Relaxed surfaces of Pr3InAu5 (Pmn21)

Miller indices refer to the conventional cell with roughly a = 4.8 Å, b = 7.2 Å, c = 24.8 Å. A slab's termination, or an adsorbate's site, needn't be the most stable one. Unless it was free, the lattice is the bulk crystal's, which may come from another functional.

A (110) slab with H added as an adsorbate (60 Au, 1 H, 12 In and 36 Pr atoms), relaxed in RPBE with the first 54 atoms held:
109
Lattice="8.7974 0 0 0 25.5438 0 0 0 26.9433" pbc="T T F"
In 3.07 10.153 6.723
In 7.944 14.251 6.66
Au 0.44 11.771 6.814
Au 4.69 15.825 6.807
Au 0.069 20.051 6.752
Au 4.051 7.578 6.934
Au 3.908 18.501 7.041
Au 4.124 24.29 6.978
Au 8.318 3.002 7.057
Au 7.975 5.736 7.066
Au 8.399 22.786 7.105
Au 3.87 1.498 7.259
Pr 2.922 13.302 7.783
Pr 7.297 17.395 7.821
Pr 6.994 8.644 7.946
Pr 2.787 21.489 7.881
Pr 7.005 0.336 8.046
Pr 2.729 4.6 8.027
In 5.892 22.7 8.363
In 1.324 1.491 8.458
Au 5.473 5.832 8.631
Au 1.378 18.293 8.558
Au 5.773 13.973 8.662
Au 0.977 9.815 8.85
Au 5.107 11.146 8.766
Au 0.862 15.506 8.756
Au 5.473 20.016 8.798
Au 0.837 7.049 8.891
Au 5.33 3.072 9.036
Au 0.897 24.35 9.01
Pr 8.343 12.448 9.746
Pr 4.081 16.914 9.725
Pr 8.474 20.926 9.67
Pr 8.135 4.269 9.893
Pr 3.687 8.229 9.878
Pr 3.823 25.202 9.889
Au 7.082 15.666 10.539
Au 2.596 11.432 10.596
Au 2.651 19.865 10.56
Au 6.823 24.105 10.706
Au 2.326 2.828 10.77
Au 6.702 7.192 10.785
Au 6.735 18.458 10.763
In 2.144 14.219 10.888
Au 2.17 22.642 10.871
Au 6.38 1.364 10.993
Au 2.028 5.604 10.962
In 6.301 9.964 11.044
Pr 5.347 13.148 11.66
Pr 0.919 17.32 11.679
Pr 5.267 21.396 11.712
Pr 0.675 8.625 11.836
Pr 0.595 0.377 11.888
Pr 5.023 4.548 11.869
Au 8.336 14.132 12.556
Au 3.896 18.41 12.603
In 8.392 22.75 12.576
In 3.759 1.481 12.736
Au 3.715 9.86 12.676
Au 7.939 5.672 12.82
Au 3.613 15.606 12.793
Au 7.985 19.977 12.779
Au 7.872 11.332 12.874
Au 3.343 24.206 12.933
Au 7.682 2.882 12.978
Au 3.265 7.093 13.009
Pr 2.09 12.347 13.711
Pr 6.637 16.948 13.653
Pr 2.24 21.038 13.728
Pr 1.877 4.253 13.912
Pr 6.212 8.154 13.869
Pr 6.38 25.26 13.873
Au 0.828 15.661 14.521
Au 5.141 11.416 14.574
Au 5.172 19.924 14.606
Au 0.419 7.172 14.821
Au 0.476 18.488 14.773
Au 0.209 1.332 14.915
Au 4.625 5.537 14.912
Au 4.654 22.724 14.948
Au 0.614 23.994 14.86
Au 4.903 2.699 14.977
In 4.621 14.215 14.955
In 0.022 9.946 15.065
Pr 3.417 17.351 15.527
Pr 7.855 13.137 15.605
Pr 3.267 0.084 15.813
Pr 7.578 4.333 15.834
Pr 7.826 21.319 15.769
Pr 3.238 8.476 15.889
Au 2.054 14.048 16.546
Au 6.251 9.751 16.648
Au 6.439 18.416 16.661
Au 6.283 15.517 16.805
Au 1.685 5.677 16.879
Au 1.867 19.797 16.908
Au 1.648 2.691 16.989
Au 1.749 10.993 17.003
Au 6.123 24.123 16.986
Au 6.052 6.833 17.068
In 2.03 22.731 17.051
In 6.119 1.468 17.29
Pr 0.208 16.792 17.296
Pr 4.46 12.198 17.43
Pr 4.682 20.983 17.457
Pr 4.239 4.226 17.625
Pr 0.091 25.404 17.56
Pr 8.724 8.17 17.701
H 6.636 22.422 17.705

A (110) slab (60 Au, 12 In and 36 Pr atoms), relaxed in RPBE with the first 54 atoms held:
108
Lattice="8.7974 0 0 0 25.5438 0 0 0 26.9433" pbc="T T F"
In 3.07 10.153 6.723
In 7.944 14.251 6.66
Au 0.44 11.771 6.814
Au 4.69 15.825 6.807
Au 0.069 20.051 6.752
Au 4.051 7.578 6.934
Au 3.908 18.501 7.041
Au 4.124 24.29 6.978
Au 8.318 3.002 7.057
Au 7.975 5.736 7.066
Au 8.399 22.786 7.105
Au 3.87 1.498 7.259
Pr 2.922 13.302 7.783
Pr 7.297 17.395 7.821
Pr 6.994 8.644 7.946
Pr 2.787 21.489 7.881
Pr 7.005 0.336 8.046
Pr 2.729 4.6 8.027
In 5.892 22.7 8.363
In 1.324 1.491 8.458
Au 5.473 5.832 8.631
Au 1.378 18.293 8.558
Au 5.773 13.973 8.662
Au 0.977 9.815 8.85
Au 5.107 11.146 8.766
Au 0.862 15.506 8.756
Au 5.473 20.016 8.798
Au 0.837 7.049 8.891
Au 5.33 3.072 9.036
Au 0.897 24.35 9.01
Pr 8.343 12.448 9.746
Pr 4.081 16.914 9.725
Pr 8.474 20.926 9.67
Pr 8.135 4.269 9.893
Pr 3.687 8.229 9.878
Pr 3.823 25.202 9.889
Au 7.082 15.666 10.539
Au 2.596 11.432 10.596
Au 2.651 19.865 10.56
Au 6.823 24.105 10.706
Au 2.326 2.828 10.77
Au 6.702 7.192 10.785
Au 6.735 18.458 10.763
In 2.144 14.219 10.888
Au 2.17 22.642 10.871
Au 6.38 1.364 10.993
Au 2.028 5.604 10.962
In 6.301 9.964 11.044
Pr 5.347 13.148 11.66
Pr 0.919 17.32 11.679
Pr 5.267 21.396 11.712
Pr 0.675 8.625 11.836
Pr 0.595 0.377 11.888
Pr 5.023 4.548 11.869
Au 8.341 14.142 12.561
Au 3.894 18.403 12.602
In 8.396 22.753 12.558
In 3.756 1.477 12.742
Au 3.711 9.862 12.675
Au 7.934 5.67 12.82
Au 3.616 15.597 12.804
Au 8.006 19.975 12.768
Au 7.864 11.341 12.876
Au 3.361 24.207 12.933
Au 7.683 2.88 12.986
Au 3.256 7.095 13.006
Pr 2.085 12.351 13.713
Pr 6.643 16.948 13.66
Pr 2.252 21.057 13.746
Pr 1.867 4.245 13.916
Pr 6.197 8.158 13.866
Pr 6.402 25.284 13.902
Au 0.842 15.665 14.531
Au 5.133 11.415 14.581
Au 5.163 19.917 14.607
Au 0.396 7.174 14.827
Au 0.501 18.495 14.76
Au 0.621 23.991 14.848
Au 0.222 1.322 14.918
Au 4.61 5.547 14.919
Au 4.695 22.713 14.926
Au 4.859 2.713 14.977
In 4.598 14.208 14.988
In 8.792 9.949 15.071
Pr 3.432 17.371 15.534
Pr 7.84 13.149 15.594
Pr 7.826 21.305 15.687
Pr 3.235 0.067 15.829
Pr 7.557 4.348 15.834
Pr 3.214 8.466 15.89
Au 2.031 14.039 16.567
Au 6.223 9.737 16.658
Au 6.297 15.626 16.714
Au 6.475 18.515 16.712
Au 1.661 5.69 16.897
Au 1.9 19.816 16.894
Au 1.629 2.711 16.984
Au 1.714 10.977 17.02
Au 6.134 24.052 16.992
Au 6.029 6.835 17.081
In 1.956 22.728 17.113
In 6.095 1.5 17.268
Pr 0.224 16.84 17.293
Pr 4.423 12.153 17.438
Pr 4.665 21.023 17.47
Pr 4.218 4.243 17.64
Pr 0.009 25.38 17.565
Pr 8.698 8.166 17.718

A (110) slab with O added as an adsorbate (60 Au, 12 In, 1 O and 36 Pr atoms), relaxed in RPBE with the first 54 atoms held:
109
Lattice="8.7974 0 0 0 25.5438 0 0 0 26.9433" pbc="T T F"
In 3.07 10.153 6.723
In 7.944 14.251 6.66
Au 0.44 11.771 6.814
Au 4.69 15.825 6.807
Au 0.069 20.051 6.752
Au 4.051 7.578 6.934
Au 3.908 18.501 7.041
Au 4.124 24.29 6.978
Au 8.318 3.002 7.057
Au 7.975 5.736 7.066
Au 8.399 22.786 7.105
Au 3.87 1.498 7.259
Pr 2.922 13.302 7.783
Pr 7.297 17.395 7.821
Pr 6.994 8.644 7.946
Pr 2.787 21.489 7.881
Pr 7.005 0.336 8.046
Pr 2.729 4.6 8.027
In 5.892 22.7 8.363
In 1.324 1.491 8.458
Au 5.473 5.832 8.631
Au 1.378 18.293 8.558
Au 5.773 13.973 8.662
Au 0.977 9.815 8.85
Au 5.107 11.146 8.766
Au 0.862 15.506 8.756
Au 5.473 20.016 8.798
Au 0.837 7.049 8.891
Au 5.33 3.072 9.036
Au 0.897 24.35 9.01
Pr 8.343 12.448 9.746
Pr 4.081 16.914 9.725
Pr 8.474 20.926 9.67
Pr 8.135 4.269 9.893
Pr 3.687 8.229 9.878
Pr 3.823 25.202 9.889
Au 7.082 15.666 10.539
Au 2.596 11.432 10.596
Au 2.651 19.865 10.56
Au 6.823 24.105 10.706
Au 2.326 2.828 10.77
Au 6.702 7.192 10.785
Au 6.735 18.458 10.763
In 2.144 14.219 10.888
Au 2.17 22.642 10.871
Au 6.38 1.364 10.993
Au 2.028 5.604 10.962
In 6.301 9.964 11.044
Pr 5.347 13.148 11.66
Pr 0.919 17.32 11.679
Pr 5.267 21.396 11.712
Pr 0.675 8.625 11.836
Pr 0.595 0.377 11.888
Pr 5.023 4.548 11.869
Au 8.31 14.096 12.536
Au 3.926 18.418 12.623
In 8.359 22.714 12.609
In 3.735 1.515 12.721
Au 3.735 9.886 12.68
Au 7.904 5.617 12.824
Au 3.626 15.614 12.78
Au 8.071 19.909 12.773
Au 7.881 11.311 12.876
Au 3.262 7.127 12.974
Au 3.156 24.264 13.011
Au 7.65 2.775 13.131
Pr 6.664 16.926 13.603
Pr 2.111 12.37 13.704
Pr 2.302 21 13.68
Pr 6.218 25.247 13.846
Pr 1.843 4.29 13.871
Pr 6.243 8.193 13.888
Au 0.893 15.54 14.473
Au 5.108 11.439 14.606
Au 0.664 18.345 14.712
Au 5.277 19.869 14.654
Au 4.723 22.644 14.743
Au 0.347 7.164 14.833
Au 4.586 5.669 14.935
In 4.708 14.232 14.92
Au 0.399 23.954 14.905
Au 4.737 2.824 14.966
In 0.122 9.944 15.035
Au 8.4 1.252 15.519
Pr 3.509 17.292 15.571
Pr 2.595 0.5 15.703
Pr 7.878 13.055 15.668
Pr 7.436 4.447 15.817
Pr 8.093 20.954 15.807
Pr 3.3 8.646 15.884
Au 2.127 14.075 16.573
Au 6.424 18.191 16.649
Au 6.346 9.929 16.68
Au 1.419 3.171 16.783
Au 2.08 19.846 16.787
In 2.17 22.846 16.924
Au 1.743 6.055 17.005
Au 1.795 11.113 17.011
Au 6.292 15.291 17.01
Au 6.073 7.003 17.065
Au 4.741 24.437 17.087
In 5.984 1.546 17.222
Pr 0.226 16.645 17.243
Pr 4.546 12.337 17.508
Pr 4.96 21.2 17.467
Pr 7.766 24.221 17.542
Pr 4.172 4.404 17.618
O 7.085 22.045 17.62
Pr 8.754 8.391 17.781
